Relaxed structures: Fm-3m ZrC(100) on I4/mmm ZrH2(112)

3 cells of ZrC(100) on 2 of ZrH2(112), with [011] along [11-1]; the film is strained by +0.1% and −0.6% in the plane and +0.3% along its normal. The learned potential PET-MAD placed the film on the substrate, for up to three pairs of terminations. DFT then relaxed up to 6 Å on each side of the interface, with the rest of the substrate held and the rest of the film rigid, and the same atoms of each slab alone.

The interface (15 C, 28 H and 29 Zr atoms), relaxed in r2SCAN+rVV10:
72
Lattice="3.33 0 0 0 9.9221 0 0 0 35.84" pbc="T T F"
H 2.518 1.185 7.057
H 2.52 3.775 7.055
H 2.518 6.146 7.057
H 2.52 8.736 7.055
Zr 0.868 4.96 7.46
Zr 0.868 9.921 7.46
Zr 2.451 2.48 8.755
Zr 2.451 7.441 8.755
H 0.79 1.294 8.893
H 0.79 3.667 8.891
H 0.79 6.255 8.893
H 0.79 8.628 8.891
Zr 0.676 0 10.513
H 2.337 1.263 10.49
H 2.337 3.698 10.49
Zr 0.676 4.961 10.513
H 2.337 6.224 10.49
H 2.337 8.659 10.49
H 0.548 1.24 12.141
Zr 2.213 2.481 12.141
H 0.548 3.721 12.141
H 0.548 6.201 12.141
Zr 2.213 7.442 12.141
H 0.548 8.682 12.141
H 2.107 1.214 13.775
H 2.107 3.745 13.776
Zr 0.429 4.995 13.786
Zr 0.429 9.886 13.786
H 2.103 6.262 13.891
H 2.103 8.618 13.892
H 0.375 1.291 15.383
H 0.375 3.666 15.382
Zr 2.038 2.479 15.45
H 0.375 6.195 15.605
H 0.375 8.682 15.603
Zr 2.031 7.439 15.664
Zr 0.346 0.249 17.116
Zr 0.346 4.703 17.118
H 2.017 1.415 17.163
H 2.017 3.537 17.164
H 2.017 5.96 17.299
H 2.017 8.913 17.298
C 0.353 0.759 19.307
Zr 2.019 2.472 19.291
C 0.353 4.183 19.309
C 0.353 7.431 19.481
Zr 2.017 5.847 19.575
Zr 2.017 9.016 19.573
C 2.021 2.471 21.665
Zr 0.355 0.844 21.753
Zr 0.355 4.098 21.754
C 2.02 5.768 21.779
C 2.021 9.096 21.777
Zr 0.354 7.432 21.852
C 0.357 0.817 24.124
Zr 2.022 2.471 24.124
C 0.357 4.125 24.124
Zr 2.022 5.778 24.124
C 0.357 7.432 24.124
Zr 2.022 9.086 24.124
Zr 0.355 0.818 26.446
Zr 0.355 4.126 26.446
Zr 0.355 7.433 26.446
C 2.019 2.469 26.484
C 2.019 5.776 26.484
C 2.019 9.084 26.484
Zr 2.019 2.47 28.742
Zr 2.019 5.777 28.742
Zr 2.019 9.085 28.742
C 0.355 0.814 28.818
C 0.355 4.121 28.818
C 0.355 7.429 28.818

The strained slab of Fm-3m ZrC(100) alone (15 C and 15 Zr atoms), relaxed in r2SCAN+rVV10:
30
Lattice="3.33 0 0 0 9.9221 0 0 0 22.4" pbc="T T F"
C 0.404 0.809 6.522
C 0.404 4.117 6.522
C 0.404 7.424 6.522
Zr 2.069 2.464 6.57
Zr 2.069 5.771 6.57
Zr 2.069 9.079 6.57
C 2.069 2.464 8.83
C 2.069 5.771 8.83
C 2.069 9.079 8.83
Zr 0.404 0.81 8.854
Zr 0.404 4.117 8.854
Zr 0.404 7.425 8.854
C 0.404 0.81 11.201
Zr 2.069 2.464 11.201
C 0.404 4.118 11.201
Zr 2.069 5.771 11.201
C 0.404 7.425 11.201
Zr 2.069 9.079 11.201
Zr 0.402 0.811 13.523
Zr 0.402 4.119 13.523
Zr 0.402 7.426 13.523
C 2.066 2.462 13.561
C 2.066 5.769 13.561
C 2.066 9.077 13.561
Zr 2.066 2.463 15.819
Zr 2.066 5.771 15.819
Zr 2.066 9.078 15.819
C 0.402 0.807 15.895
C 0.402 4.114 15.895
C 0.402 7.422 15.895
